Relaxed structures from a DFT study of O at the (10-12)[1-210] symmetric tilt grain boundary in hcp Ru

They can include metastable forms and reference structures, such as a clean host or a free molecule. Learned potentials proposed many of the starting structures, and made any amorphous part.

A periodic cell (1 O and 128 Ru atoms), relaxed in r2SCAN with the first 24 atoms held:
129
Lattice="5.4082 6.3328 0 -5.4082 6.3328 0 0 0 25.3881" pbc="T T T"
Ru 0 1.257 0
Ru -2.704 3.847 0
Ru 0 3.847 0
Ru 2.704 3.847 0
Ru -2.704 7.59 0
Ru 0 7.59 0
Ru 2.704 7.59 0
Ru 0 10.18 0
Ru -4.056 5.699 1.309
Ru -1.352 5.699 1.309
Ru 1.352 5.699 1.309
Ru 4.056 5.699 1.309
Ru -1.352 2.967 1.952
Ru 1.352 2.968 1.952
Ru -1.352 9.3 1.952
Ru 1.352 9.3 1.952
Ru -1.352 2.967 23.436
Ru 1.352 2.968 23.436
Ru -1.352 9.3 23.436
Ru 1.352 9.3 23.436
Ru -4.056 5.699 24.079
Ru -1.352 5.699 24.079
Ru 1.352 5.699 24.079
Ru 4.056 5.699 24.079
Ru 0.001 0.973 2.907
Ru -2.704 7.306 2.906
Ru -0.001 7.305 2.907
Ru 2.706 7.304 2.907
Ru -2.704 4.722 3.437
Ru 0 4.725 3.435
Ru 2.706 4.725 3.435
Ru 0.001 11.055 3.437
Ru -1.351 2.732 4.518
Ru 1.352 2.732 4.519
Ru -1.352 9.065 4.518
Ru 1.352 9.064 4.517
Ru -4.056 6.477 5.006
Ru -1.353 6.473 5.008
Ru 1.353 6.474 5.001
Ru 4.058 6.473 5.008
Ru -2.703 4.457 6.057
Ru 0.003 4.461 6.055
Ru 2.704 4.461 6.055
Ru 0.002 10.789 6.056
Ru 0.003 1.863 6.593
Ru -2.704 8.195 6.594
Ru -0.002 8.191 6.591
Ru 2.708 8.191 6.591
Ru -4.055 6.176 7.648
Ru -1.355 6.179 7.643
Ru 1.353 6.188 7.622
Ru 4.061 6.18 7.643
Ru -1.349 3.587 8.14
Ru 1.354 3.593 8.14
Ru -1.351 9.92 8.139
Ru 1.354 9.929 8.135
Ru 0.001 1.587 9.217
Ru -2.701 7.92 9.217
Ru 0.007 7.921 9.199
Ru 2.701 7.922 9.2
Ru -2.709 5.348 9.745
Ru -0.003 5.335 9.73
Ru 2.71 5.335 9.73
Ru 0.009 11.681 9.745
Ru -1.348 3.343 10.71
Ru 1.354 3.326 10.725
Ru -1.352 9.675 10.709
Ru 1.354 9.675 10.725
Ru -1.381 7.018 11.327
Ru 1.355 7.043 11.296
Ru 4.091 7.018 11.327
Ru -4.053 6.962 11.366
Ru -0.123 5.04 12.327
Ru 2.834 5.039 12.327
Ru -0.002 2.46 12.707
Ru -2.699 5.061 12.682
Ru -2.695 8.793 12.706
Ru 0.006 8.796 12.7
Ru 2.705 8.796 12.701
Ru 0.001 11.394 12.684
O 1.356 5.005 13.616
Ru -4.054 6.934 14
Ru -1.344 6.924 13.996
Ru 4.053 6.924 13.995
Ru 1.354 6.984 14.083
Ru 1.354 9.716 14.649
Ru -1.354 3.36 14.655
Ru -1.346 9.693 14.655
Ru 1.355 3.3 14.756
Ru -2.692 5.354 15.641
Ru -0.007 11.687 15.642
Ru -0.027 5.372 15.747
Ru 2.736 5.373 15.748
Ru 0.005 1.598 16.146
Ru -2.705 7.931 16.146
Ru -0.007 7.94 16.142
Ru 2.714 7.94 16.143
Ru -1.351 3.588 17.245
Ru -1.351 9.921 17.246
Ru 1.353 9.925 17.238
Ru 1.353 3.59 17.289
Ru -4.055 6.18 17.736
Ru -1.354 6.18 17.758
Ru 1.353 6.196 17.776
Ru 4.061 6.18 17.759
Ru -0.001 1.856 18.787
Ru -2.7 8.188 18.787
Ru 0.001 8.194 18.786
Ru 2.706 8.194 18.787
Ru -2.705 4.46 19.328
Ru -0.006 4.463 19.341
Ru 2.711 4.463 19.341
Ru 0.002 10.793 19.328
Ru -4.056 6.475 20.381
Ru -1.353 6.474 20.385
Ru 1.353 6.477 20.39
Ru 4.058 6.474 20.386
Ru -1.352 2.732 20.868
Ru 1.353 2.732 20.867
Ru -1.349 9.065 20.869
Ru 1.353 9.069 20.872
Ru -2.704 4.726 21.955
Ru 0.002 4.723 21.957
Ru 2.705 4.723 21.957
Ru 0.001 11.058 21.955
Ru 0.001 0.972 22.476
Ru -2.704 7.304 22.476
Ru 0 7.306 22.483
Ru 2.704 7.307 22.483

A periodic cell (1 O and 128 Ru atoms), relaxed in r2SCAN with the first 24 atoms held:
129
Lattice="5.4082 6.3328 0 -5.4082 6.3328 0 0 0 25.3881" pbc="T T T"
Ru 0 1.257 0
Ru -2.704 3.847 0
Ru 0 3.847 0
Ru 2.704 3.847 0
Ru -2.704 7.59 0
Ru 0 7.59 0
Ru 2.704 7.59 0
Ru 0 10.18 0
Ru -4.056 5.699 1.309
Ru -1.352 5.699 1.309
Ru 1.352 5.699 1.309
Ru 4.056 5.699 1.309
Ru -1.352 2.967 1.952
Ru 1.352 2.968 1.952
Ru -1.352 9.3 1.952
Ru 1.352 9.3 1.952
Ru -1.352 2.967 23.436
Ru 1.352 2.968 23.436
Ru -1.352 9.3 23.436
Ru 1.352 9.3 23.436
Ru -4.056 5.699 24.079
Ru -1.352 5.699 24.079
Ru 1.352 5.699 24.079
Ru 4.056 5.699 24.079
Ru 0.001 0.976 2.907
Ru -2.706 7.307 2.908
Ru 0 7.309 2.903
Ru 2.706 7.307 2.908
Ru -2.703 4.728 3.432
Ru 0.001 4.731 3.43
Ru 2.705 4.728 3.432
Ru 0.001 11.058 3.437
Ru -1.35 2.739 4.519
Ru 1.35 2.739 4.518
Ru -1.351 9.074 4.514
Ru 1.351 9.074 4.514
Ru -4.056 6.484 5.011
Ru -1.353 6.484 5.002
Ru 1.354 6.484 5.002
Ru 4.057 6.484 5.01
Ru 0.001 4.475 6.047
Ru -2.705 4.471 6.055
Ru 2.707 4.471 6.055
Ru 0.001 10.809 6.052
Ru 0.001 1.872 6.598
Ru -2.703 8.209 6.583
Ru 0.001 8.205 6.593
Ru 2.705 8.209 6.583
Ru -4.057 6.195 7.646
Ru -1.358 6.199 7.624
Ru 1.36 6.199 7.623
Ru 4.059 6.196 7.647
Ru -1.35 3.607 8.138
Ru 1.354 3.607 8.137
Ru -1.352 9.945 8.143
Ru 1.357 9.945 8.144
Ru 0.002 1.615 9.232
Ru -2.726 7.953 9.221
Ru 0.002 7.963 9.193
Ru 2.73 7.953 9.221
Ru 0.003 5.31 9.613
Ru -2.705 5.357 9.743
Ru 2.708 5.357 9.743
Ru 0.002 11.703 9.761
Ru -1.361 3.333 10.719
Ru 1.364 3.333 10.718
Ru -1.356 9.715 10.743
Ru 1.359 9.715 10.744
Ru -1.471 7.122 11.31
Ru 1.476 7.122 11.31
Ru -4.036 6.949 11.388
Ru 4.041 6.949 11.389
O 0.003 5.858 11.486
Ru 0.004 2.43 12.701
Ru -2.7 5.068 12.724
Ru 2.708 5.068 12.725
Ru -2.709 8.829 12.709
Ru 0.003 8.832 12.703
Ru 2.714 8.829 12.708
Ru 0.004 11.42 12.691
Ru 0.004 4.902 13.176
Ru -4.039 6.948 14.019
Ru 4.044 6.948 14.02
Ru -1.369 6.999 14.067
Ru 1.373 6.999 14.067
Ru -1.334 3.324 14.703
Ru 1.339 3.323 14.704
Ru -1.357 9.671 14.675
Ru 1.362 9.67 14.675
Ru -2.701 5.333 15.645
Ru 2.706 5.333 15.645
Ru 0.002 11.669 15.626
Ru 0.002 5.336 15.694
Ru 0.002 1.573 16.171
Ru -2.69 7.897 16.174
Ru 0.001 7.925 16.175
Ru 2.694 7.897 16.174
Ru -1.352 3.571 17.26
Ru 1.354 3.571 17.261
Ru -1.349 9.913 17.252
Ru 1.352 9.913 17.253
Ru -4.057 6.167 17.739
Ru 4.059 6.167 17.739
Ru -1.361 6.173 17.761
Ru 1.363 6.173 17.761
Ru 0.001 1.85 18.793
Ru -2.704 8.185 18.8
Ru 0.001 8.181 18.794
Ru 2.708 8.185 18.8
Ru -2.704 4.45 19.331
Ru 0.001 4.456 19.336
Ru 2.705 4.45 19.332
Ru 0.001 10.786 19.332
Ru -4.056 6.468 20.381
Ru -1.351 6.466 20.385
Ru 1.352 6.466 20.385
Ru 4.056 6.468 20.381
Ru -1.351 2.726 20.87
Ru 1.353 2.725 20.87
Ru -1.351 9.06 20.871
Ru 1.352 9.059 20.871
Ru -2.704 4.72 21.954
Ru 0.001 4.721 21.956
Ru 2.706 4.72 21.954
Ru 0.001 11.051 21.951
Ru 0.001 0.971 22.479
Ru -2.705 7.303 22.479
Ru 0 7.304 22.481
Ru 2.706 7.303 22.479

A periodic cell (1 O and 128 Ru atoms), relaxed in r2SCAN with the first 24 atoms held:
129
Lattice="5.4082 6.3328 0 -5.4082 6.3328 0 0 0 25.3881" pbc="T T T"
Ru 0 1.257 0
Ru -2.704 3.847 0
Ru 0 3.847 0
Ru 2.704 3.847 0
Ru -2.704 7.59 0
Ru 0 7.59 0
Ru 2.704 7.59 0
Ru 0 10.18 0
Ru -4.056 5.699 1.309
Ru -1.352 5.699 1.309
Ru 1.352 5.699 1.309
Ru 4.056 5.699 1.309
Ru -1.352 2.967 1.952
Ru 1.352 2.968 1.952
Ru -1.352 9.3 1.952
Ru 1.352 9.3 1.952
Ru -1.352 2.967 23.436
Ru 1.352 2.968 23.436
Ru -1.352 9.3 23.436
Ru 1.352 9.3 23.436
Ru -4.056 5.699 24.079
Ru -1.352 5.699 24.079
Ru 1.352 5.699 24.079
Ru 4.056 5.699 24.079
Ru 0.001 0.97 2.914
Ru -2.704 7.303 2.914
Ru -0.001 7.305 2.909
Ru 2.705 7.305 2.909
Ru -2.703 4.724 3.435
Ru 0.001 4.724 3.437
Ru 2.705 4.724 3.437
Ru 0 11.057 3.435
Ru -1.352 2.735 4.521
Ru 1.352 2.731 4.528
Ru -1.353 9.068 4.521
Ru 1.352 9.075 4.512
Ru -4.056 6.481 5.011
Ru -1.351 6.477 5.01
Ru 1.353 6.478 5.005
Ru 4.056 6.477 5.009
Ru -2.704 4.46 6.057
Ru 0.003 4.462 6.062
Ru 2.702 4.461 6.062
Ru 0.001 10.793 6.057
Ru 0.001 1.86 6.61
Ru -2.703 8.193 6.61
Ru 0 8.194 6.592
Ru 2.706 8.194 6.593
Ru -1.352 6.186 7.642
Ru 1.353 6.183 7.634
Ru 4.057 6.187 7.642
Ru -4.056 6.18 7.658
Ru 1.353 9.93 8.132
Ru -1.346 3.6 8.152
Ru 1.353 3.588 8.158
Ru -1.356 9.933 8.151
Ru -0.005 1.594 9.238
Ru -2.698 7.927 9.237
Ru -0.034 7.934 9.176
Ru 2.741 7.934 9.176
Ru -0.004 5.347 9.739
Ru 2.71 5.347 9.739
Ru -2.686 5.343 9.756
Ru -0.015 11.676 9.756
Ru -1.332 3.341 10.739
Ru 1.353 3.344 10.74
Ru -1.371 9.674 10.739
Ru 1.352 9.718 10.722
Ru 1.354 7.184 11.114
Ru -4.055 6.905 11.379
Ru -1.335 6.957 11.351
Ru 4.043 6.957 11.352
Ru 0.028 2.375 12.695
Ru -0.165 4.826 12.691
Ru 2.873 4.827 12.69
Ru -2.71 5.063 12.691
O 1.354 6.013 12.694
Ru -2.727 8.707 12.695
Ru 0.039 8.814 12.694
Ru 2.669 8.814 12.694
Ru 0.011 11.396 12.691
Ru -4.055 6.903 14.008
Ru -1.336 6.955 14.035
Ru 4.042 6.955 14.035
Ru 1.354 7.184 14.274
Ru -1.332 3.343 14.649
Ru 1.354 3.346 14.649
Ru -1.37 9.676 14.649
Ru 1.353 9.721 14.665
Ru -2.686 5.344 15.635
Ru -0.015 11.677 15.635
Ru -0.003 5.348 15.651
Ru 2.71 5.348 15.651
Ru -0.005 1.596 16.148
Ru -2.698 7.929 16.148
Ru -0.034 7.936 16.211
Ru 2.74 7.936 16.211
Ru -1.347 3.601 17.236
Ru 1.353 3.588 17.231
Ru -1.357 9.933 17.237
Ru 1.353 9.931 17.256
Ru -4.056 6.182 17.73
Ru -1.352 6.189 17.746
Ru 4.058 6.19 17.746
Ru 1.353 6.185 17.753
Ru 0.002 1.86 18.779
Ru -2.703 8.193 18.779
Ru 0 8.195 18.797
Ru 2.706 8.195 18.797
Ru -2.705 4.461 19.329
Ru 0.003 4.462 19.324
Ru 2.702 4.463 19.325
Ru 0.001 10.794 19.329
Ru -4.056 6.48 20.377
Ru -1.351 6.476 20.378
Ru 1.353 6.477 20.383
Ru 4.056 6.476 20.378
Ru -1.35 2.736 20.867
Ru 1.353 2.732 20.859
Ru -1.352 9.068 20.867
Ru 1.353 9.075 20.875
Ru -2.703 4.725 21.954
Ru 0.002 4.725 21.953
Ru 2.705 4.725 21.953
Ru 0 11.058 21.954
Ru 0.001 0.971 22.472
Ru -2.704 7.303 22.472
Ru -0.001 7.306 22.477
Ru 2.705 7.306 22.477

A periodic cell (1 O and 128 Ru atoms), relaxed in r2SCAN with the first 24 atoms held:
129
Lattice="5.4082 6.3328 0 -5.4082 6.3328 0 0 0 25.3881" pbc="T T T"
Ru 0 1.257 0
Ru -2.704 3.847 0
Ru 0 3.847 0
Ru 2.704 3.847 0
Ru -2.704 7.59 0
Ru 0 7.59 0
Ru 2.704 7.59 0
Ru 0 10.18 0
Ru -4.056 5.699 1.309
Ru -1.352 5.699 1.309
Ru 1.352 5.699 1.309
Ru 4.056 5.699 1.309
Ru -1.352 2.967 1.952
Ru 1.352 2.968 1.952
Ru -1.352 9.3 1.952
Ru 1.352 9.3 1.952
Ru -1.352 2.967 23.436
Ru 1.352 2.968 23.436
Ru -1.352 9.3 23.436
Ru 1.352 9.3 23.436
Ru -4.056 5.699 24.079
Ru -1.352 5.699 24.079
Ru 1.352 5.699 24.079
Ru 4.056 5.699 24.079
Ru 0.001 0.987 2.902
Ru -2.705 7.32 2.902
Ru 0.002 7.319 2.903
Ru 2.703 7.319 2.904
Ru -2.704 4.75 3.432
Ru -0.001 4.748 3.432
Ru 2.706 4.748 3.432
Ru 0.002 11.082 3.431
Ru -1.356 2.767 4.519
Ru 1.352 2.774 4.506
Ru -1.35 9.1 4.519
Ru 1.352 9.095 4.522
Ru -4.056 6.519 4.999
Ru -1.349 6.511 4.997
Ru 1.353 6.52 5
Ru 4.055 6.511 4.997
Ru -2.707 4.51 6.057
Ru 0.007 4.505 6.051
Ru 2.699 4.505 6.051
Ru 0.004 10.843 6.057
Ru 0.001 1.917 6.589
Ru -2.704 8.249 6.588
Ru 0.006 8.257 6.609
Ru 2.701 8.257 6.609
Ru -4.055 6.234 7.638
Ru -1.369 6.253 7.605
Ru 1.354 6.255 7.631
Ru 4.076 6.253 7.606
Ru -1.366 3.675 8.15
Ru 1.354 3.685 8.15
Ru -1.335 10.007 8.151
Ru 1.354 9.975 8.162
Ru -0.122 1.673 9.139
Ru -2.579 8.006 9.139
Ru -0.003 8.025 9.308
Ru 2.711 8.024 9.307
Ru -2.694 5.417 9.712
Ru -0.045 5.474 9.653
Ru 2.754 5.475 9.654
Ru -0.005 11.749 9.712
O 1.353 1.88 10.388
Ru -1.329 3.456 10.759
Ru -1.375 9.789 10.758
Ru 1.354 9.786 10.756
Ru 1.353 3.771 10.945
Ru 1.354 6.768 11.449
Ru -1.34 6.785 11.476
Ru 4.049 6.785 11.476
Ru -4.054 6.655 11.618
Ru -0.004 8.712 12.649
Ru 2.713 8.711 12.649
Ru -0.022 2.38 12.696
Ru -2.677 8.712 12.696
Ru -2.69 4.957 12.906
Ru -0.014 4.962 12.926
Ru 2.724 4.961 12.926
Ru -0.007 11.291 12.907
Ru -4.055 6.919 14.133
Ru -1.349 6.915 14.087
Ru 1.354 6.927 14.078
Ru 4.056 6.914 14.087
Ru 1.354 9.56 14.649
Ru -1.344 3.229 14.664
Ru 1.354 3.238 14.666
Ru -1.356 9.561 14.664
Ru -2.7 5.241 15.647
Ru 0.002 5.248 15.647
Ru 2.705 5.248 15.647
Ru -0.002 11.574 15.646
Ru -0.005 1.513 16.192
Ru -2.696 7.846 16.192
Ru 0.004 7.847 16.184
Ru 2.703 7.847 16.185
Ru 1.353 9.861 17.248
Ru -1.352 3.529 17.252
Ru 1.353 3.531 17.252
Ru -1.351 9.861 17.252
Ru -4.055 6.119 17.749
Ru -1.35 6.122 17.75
Ru 1.353 6.125 17.756
Ru 4.057 6.121 17.75
Ru 0.001 1.808 18.803
Ru -2.704 8.141 18.803
Ru 0.001 8.142 18.801
Ru 2.705 8.142 18.801
Ru -2.704 4.413 19.329
Ru 0.002 4.414 19.332
Ru 2.704 4.414 19.332
Ru 0.001 10.746 19.329
Ru -4.056 6.437 20.381
Ru -1.352 6.434 20.378
Ru 1.352 6.435 20.38
Ru 4.057 6.434 20.379
Ru -1.352 2.7 20.871
Ru 1.353 2.701 20.872
Ru -1.351 9.033 20.871
Ru 1.353 9.033 20.87
Ru -2.704 4.7 21.952
Ru 0 4.701 21.953
Ru 2.705 4.701 21.953
Ru 0.001 11.034 21.952
Ru 0.001 0.959 22.478
Ru -2.704 7.292 22.479
Ru 0 7.291 22.477
Ru 2.705 7.291 22.477

A periodic cell (1 O and 128 Ru atoms), relaxed in r2SCAN with the first 24 atoms held:
129
Lattice="5.4082 6.3328 0 -5.4082 6.3328 0 0 0 25.3881" pbc="T T T"
Ru 0 1.257 0
Ru -2.704 3.847 0
Ru 0 3.847 0
Ru 2.704 3.847 0
Ru -2.704 7.59 0
Ru 0 7.59 0
Ru 2.704 7.59 0
Ru 0 10.18 0
Ru -4.056 5.699 1.309
Ru -1.352 5.699 1.309
Ru 1.352 5.699 1.309
Ru 4.056 5.699 1.309
Ru -1.352 2.967 1.952
Ru 1.352 2.968 1.952
Ru -1.352 9.3 1.952
Ru 1.352 9.3 1.952
Ru -1.352 2.967 23.436
Ru 1.352 2.968 23.436
Ru -1.352 9.3 23.436
Ru 1.352 9.3 23.436
Ru -4.056 5.699 24.079
Ru -1.352 5.699 24.079
Ru 1.352 5.699 24.079
Ru 4.056 5.699 24.079
Ru 0 1.004 2.89
Ru -2.704 7.332 2.893
Ru 0 7.334 2.889
Ru 2.704 7.332 2.893
Ru -2.706 4.766 3.436
Ru 0 4.764 3.442
Ru 2.708 4.766 3.436
Ru 0.001 11.097 3.442
Ru -1.364 2.791 4.52
Ru 1.363 2.791 4.52
Ru -1.351 9.12 4.543
Ru 1.35 9.12 4.542
Ru -4.053 6.538 4.974
Ru -1.349 6.544 4.974
Ru 1.352 6.543 4.973
Ru 4.055 6.538 4.974
Ru -2.69 4.549 6.064
Ru 2.692 4.549 6.064
Ru 0 4.578 6.063
Ru 0 10.891 6.064
Ru 0.001 2.003 6.583
Ru -2.707 8.33 6.644
Ru 2.709 8.33 6.644
Ru 0 8.336 6.663
Ru -4.081 6.327 7.537
Ru 4.082 6.328 7.538
Ru -1.361 6.34 7.555
Ru 1.361 6.34 7.555
Ru -1.367 3.721 8.189
Ru 1.37 3.72 8.189
Ru -1.366 10.02 8.219
Ru 1.37 10.02 8.219
Ru 0.002 1.619 9.111
Ru -2.698 8.187 9.55
Ru 2.704 8.186 9.548
Ru -2.712 5.618 9.552
Ru 0.002 5.617 9.557
Ru 2.716 5.617 9.553
Ru 0.003 8.205 9.565
Ru 0.003 11.847 9.565
O 0 2.695 10.739
Ru -1.373 10.083 10.844
Ru 1.376 10.082 10.845
Ru -1.477 3.948 10.945
Ru 1.479 3.948 10.945
Ru -4.05 6.545 11.514
Ru 4.053 6.545 11.513
Ru -1.357 6.579 11.496
Ru 1.361 6.58 11.495
Ru -2.696 8.574 12.528
Ru 0.002 8.588 12.509
Ru 2.699 8.575 12.529
Ru 0.002 2.214 12.63
Ru -2.726 4.86 13.03
Ru 2.73 4.861 13.03
Ru 0.002 11.191 13.024
Ru 0.002 4.876 13.065
Ru -4.054 6.86 14.102
Ru -1.353 6.866 14.101
Ru 1.356 6.866 14.101
Ru 4.057 6.86 14.101
Ru -1.354 3.138 14.624
Ru 1.358 3.138 14.624
Ru -1.347 9.469 14.608
Ru 1.35 9.469 14.609
Ru -2.703 5.171 15.677
Ru 0.001 5.164 15.667
Ru 2.705 5.172 15.676
Ru 0.001 11.497 15.658
Ru 0.002 1.442 16.188
Ru -2.7 7.773 16.181
Ru 0.001 7.778 16.186
Ru 2.704 7.773 16.181
Ru -1.352 3.469 17.237
Ru 1.354 3.468 17.237
Ru -1.351 9.801 17.231
Ru 1.352 9.801 17.231
Ru -4.058 6.07 17.751
Ru -1.351 6.072 17.756
Ru 1.353 6.073 17.756
Ru 4.06 6.069 17.751
Ru 0 1.765 18.804
Ru -2.704 8.096 18.803
Ru 0 8.092 18.797
Ru 2.705 8.097 18.803
Ru -2.704 4.37 19.322
Ru 0 4.373 19.326
Ru 2.706 4.37 19.322
Ru 0.001 10.706 19.323
Ru -4.056 6.406 20.379
Ru -1.352 6.403 20.378
Ru 1.352 6.403 20.378
Ru 4.056 6.406 20.379
Ru -1.353 2.673 20.87
Ru 1.353 2.673 20.87
Ru -1.351 9.005 20.869
Ru 1.351 9.004 20.869
Ru -2.705 4.679 21.947
Ru 0 4.678 21.946
Ru 2.704 4.679 21.947
Ru 0 11.011 21.945
Ru 0.001 0.946 22.476
Ru -2.704 7.279 22.477
Ru 0.001 7.278 22.475
Ru 2.705 7.279 22.477

A periodic cell (1 O and 128 Ru atoms), relaxed in r2SCAN with the first 24 atoms held:
129
Lattice="5.4082 6.3328 0 -5.4082 6.3328 0 0 0 25.3881" pbc="T T T"
Ru 0 1.257 0
Ru -2.704 3.847 0
Ru 0 3.847 0
Ru 2.704 3.847 0
Ru -2.704 7.59 0
Ru 0 7.59 0
Ru 2.704 7.59 0
Ru 0 10.18 0
Ru -4.056 5.699 1.309
Ru -1.352 5.699 1.309
Ru 1.352 5.699 1.309
Ru 4.056 5.699 1.309
Ru -1.352 2.967 1.952
Ru 1.352 2.968 1.952
Ru -1.352 9.3 1.952
Ru 1.352 9.3 1.952
Ru -1.352 2.967 23.436
Ru 1.352 2.968 23.436
Ru -1.352 9.3 23.436
Ru 1.352 9.3 23.436
Ru -4.056 5.699 24.079
Ru -1.352 5.699 24.079
Ru 1.352 5.699 24.079
Ru 4.056 5.699 24.079
Ru 0.001 0.972 2.915
Ru -2.705 7.306 2.908
Ru 0.001 7.309 2.903
Ru 2.706 7.305 2.908
Ru -2.704 4.723 3.435
Ru 0.001 4.723 3.432
Ru 2.705 4.723 3.435
Ru 0.001 11.06 3.434
Ru -1.352 2.728 4.517
Ru 1.352 2.729 4.517
Ru -1.35 9.062 4.519
Ru 1.35 9.062 4.519
Ru -4.053 6.471 5.012
Ru -1.352 6.468 5
Ru 1.354 6.468 5
Ru 4.055 6.47 5.012
Ru 0.001 4.457 6.05
Ru -2.702 4.458 6.054
Ru 2.704 4.458 6.054
Ru 0.001 10.787 6.061
Ru 0.002 1.856 6.601
Ru -2.707 8.195 6.599
Ru 0.001 8.19 6.598
Ru 2.709 8.195 6.6
Ru -1.383 6.18 7.598
Ru 1.386 6.179 7.599
Ru -4.058 6.175 7.658
Ru 4.061 6.176 7.659
Ru -1.349 3.581 8.129
Ru 1.354 3.58 8.129
Ru -1.356 9.924 8.153
Ru 1.362 9.924 8.153
Ru 0.003 1.566 9.232
Ru -2.7 7.9 9.22
Ru 2.706 7.9 9.22
Ru 0.002 7.978 9.233
Ru 0.002 5.508 9.577
Ru -2.704 5.343 9.745
Ru 2.708 5.343 9.746
Ru 0.002 11.651 9.779
Ru -1.465 3.224 10.749
Ru 1.468 3.223 10.748
Ru -1.367 9.668 10.747
Ru 1.369 9.668 10.748
O 0.003 4.435 11.181
Ru -4.037 6.933 11.38
Ru 4.043 6.933 11.38
Ru -1.347 6.97 11.396
Ru 1.353 6.97 11.396
Ru 0.004 2.442 12.741
Ru -2.695 5.057 12.727
Ru 2.703 5.057 12.726
Ru -2.686 8.786 12.74
Ru 0.003 8.811 12.707
Ru 2.691 8.786 12.741
Ru 0.004 11.391 12.688
Ru 0.003 5.141 13.014
Ru -4.057 6.942 14.01
Ru 4.063 6.942 14.01
Ru -1.362 6.994 14.069
Ru 1.368 6.994 14.068
Ru -1.354 3.354 14.686
Ru 1.359 3.353 14.687
Ru -1.346 9.694 14.674
Ru 1.35 9.693 14.675
Ru -2.704 5.35 15.647
Ru 2.708 5.35 15.646
Ru 0.002 11.692 15.646
Ru 0.002 5.346 15.682
Ru 0.002 1.603 16.161
Ru -2.704 7.932 16.173
Ru 0.002 7.942 16.183
Ru 2.708 7.932 16.173
Ru -1.352 3.594 17.251
Ru 1.355 3.594 17.251
Ru -1.352 9.929 17.251
Ru 1.354 9.929 17.251
Ru -4.055 6.186 17.742
Ru 4.058 6.186 17.741
Ru -1.355 6.189 17.755
Ru 1.358 6.189 17.755
Ru 0.002 1.866 18.79
Ru -2.703 8.197 18.797
Ru 0.001 8.195 18.795
Ru 2.707 8.197 18.797
Ru -2.703 4.463 19.33
Ru 0.001 4.468 19.334
Ru 2.705 4.463 19.33
Ru 0.001 10.797 19.331
Ru -4.056 6.477 20.38
Ru -1.352 6.477 20.384
Ru 1.353 6.477 20.384
Ru 4.058 6.477 20.38
Ru -1.35 2.735 20.869
Ru 1.352 2.735 20.869
Ru -1.351 9.068 20.87
Ru 1.354 9.068 20.87
Ru -2.703 4.726 21.955
Ru 0.001 4.728 21.956
Ru 2.705 4.726 21.955
Ru 0.001 11.057 21.953
Ru 0.001 0.974 22.48
Ru -2.704 7.306 22.479
Ru 0 7.307 22.48
Ru 2.705 7.306 22.478

A periodic cell (1 O and 127 Ru atoms), relaxed in r2SCAN with the first 24 atoms held:
128
Lattice="5.4082 6.3328 0 -5.4082 6.3328 0 0 0 25.3881" pbc="T T T"
Ru 0 1.257 0
Ru -2.704 3.847 0
Ru 0 3.847 0
Ru 2.704 3.847 0
Ru -2.704 7.59 0
Ru 0 7.59 0
Ru 2.704 7.59 0
Ru 0 10.18 0
Ru -4.056 5.699 1.309
Ru -1.352 5.699 1.309
Ru 1.352 5.699 1.309
Ru 4.056 5.699 1.309
Ru -1.352 2.967 1.952
Ru 1.352 2.968 1.952
Ru -1.352 9.3 1.952
Ru 1.352 9.3 1.952
Ru -1.352 2.967 23.436
Ru 1.352 2.968 23.436
Ru -1.352 9.3 23.436
Ru 1.352 9.3 23.436
Ru -4.056 5.699 24.079
Ru -1.352 5.699 24.079
Ru 1.352 5.699 24.079
Ru 4.056 5.699 24.079
Ru 0 0.971 2.926
Ru -2.704 7.303 2.927
Ru 0.001 7.303 2.926
Ru 2.705 7.304 2.926
Ru -2.704 4.724 3.448
Ru 2.705 4.724 3.45
Ru 0.001 4.721 3.451
Ru 0 11.054 3.451
Ru -1.351 2.73 4.539
Ru 1.354 2.732 4.54
Ru -1.354 9.065 4.54
Ru 1.351 9.063 4.539
Ru -4.056 6.475 5.036
Ru -1.351 6.475 5.036
Ru 1.351 6.474 5.035
Ru 4.059 6.474 5.035
Ru -2.703 4.465 6.084
Ru 0.005 4.462 6.09
Ru 2.705 4.466 6.086
Ru -0.002 10.794 6.09
Ru 0.003 1.864 6.632
Ru -2.703 8.197 6.634
Ru -0.001 8.197 6.632
Ru 2.705 8.2 6.623
Ru -4.057 6.187 7.683
Ru -1.349 6.187 7.683
Ru 1.349 6.18 7.683
Ru 4.062 6.18 7.683
Ru -1.349 3.596 8.169
Ru 1.354 3.594 8.205
Ru -1.35 9.927 8.205
Ru 1.353 9.928 8.169
Ru 2.706 7.938 9.247
Ru 0.01 1.609 9.268
Ru -2.702 7.918 9.285
Ru -0.007 7.941 9.268
Ru -2.702 5.353 9.792
Ru 0.004 5.352 9.812
Ru 2.706 5.359 9.767
Ru -0.001 11.685 9.812
Ru -1.346 3.357 10.747
Ru 1.348 9.69 10.747
Ru 1.343 3.325 10.82
Ru -1.34 9.656 10.821
Ru -4.055 6.976 11.386
Ru -1.348 6.976 11.385
Ru 1.362 6.971 11.383
Ru 4.052 6.971 11.383
O 2.706 3.218 12.286
Ru -0.076 2.471 12.73
Ru -2.701 5.106 12.688
Ru -0.002 5.066 12.708
Ru 2.708 5.138 12.681
Ru 0.083 8.803 12.73
Ru 2.706 8.828 12.695
Ru 0.01 11.4 12.709
Ru -4.044 6.979 13.992
Ru -1.359 6.979 13.992
Ru 1.369 6.956 14.001
Ru 4.045 6.956 14.002
Ru 1.395 3.318 14.59
Ru -1.391 9.651 14.589
Ru -1.375 3.37 14.662
Ru 1.378 9.704 14.662
Ru 2.706 5.341 15.604
Ru -2.702 5.373 15.612
Ru 0.004 5.352 15.575
Ru -0.001 11.684 15.575
Ru 0.01 1.605 16.12
Ru -2.702 7.937 16.092
Ru -0.006 7.937 16.12
Ru 2.706 7.928 16.144
Ru -1.349 3.591 17.223
Ru 1.351 3.595 17.178
Ru -1.348 9.928 17.178
Ru 1.352 9.923 17.224
Ru -4.062 6.183 17.711
Ru -1.343 6.183 17.71
Ru 1.349 6.181 17.702
Ru 4.062 6.181 17.702
Ru -2.702 8.191 18.75
Ru 0.002 1.863 18.758
Ru 0.001 8.196 18.758
Ru 2.706 8.192 18.763
Ru -2.703 4.464 19.304
Ru 0.004 4.463 19.299
Ru 2.705 4.453 19.282
Ru -0.003 10.795 19.299
Ru -4.056 6.473 20.355
Ru -1.351 6.473 20.354
Ru 1.353 6.475 20.356
Ru 4.058 6.475 20.356
Ru 1.355 2.731 20.846
Ru -1.353 9.063 20.847
Ru -1.35 2.731 20.852
Ru 1.352 9.064 20.852
Ru -2.703 4.721 21.939
Ru 0.002 4.721 21.937
Ru 2.705 4.721 21.934
Ru 0 11.054 21.937
Ru -0.001 0.97 22.462
Ru -2.704 7.302 22.46
Ru 0.001 7.303 22.461
Ru 2.704 7.303 22.459
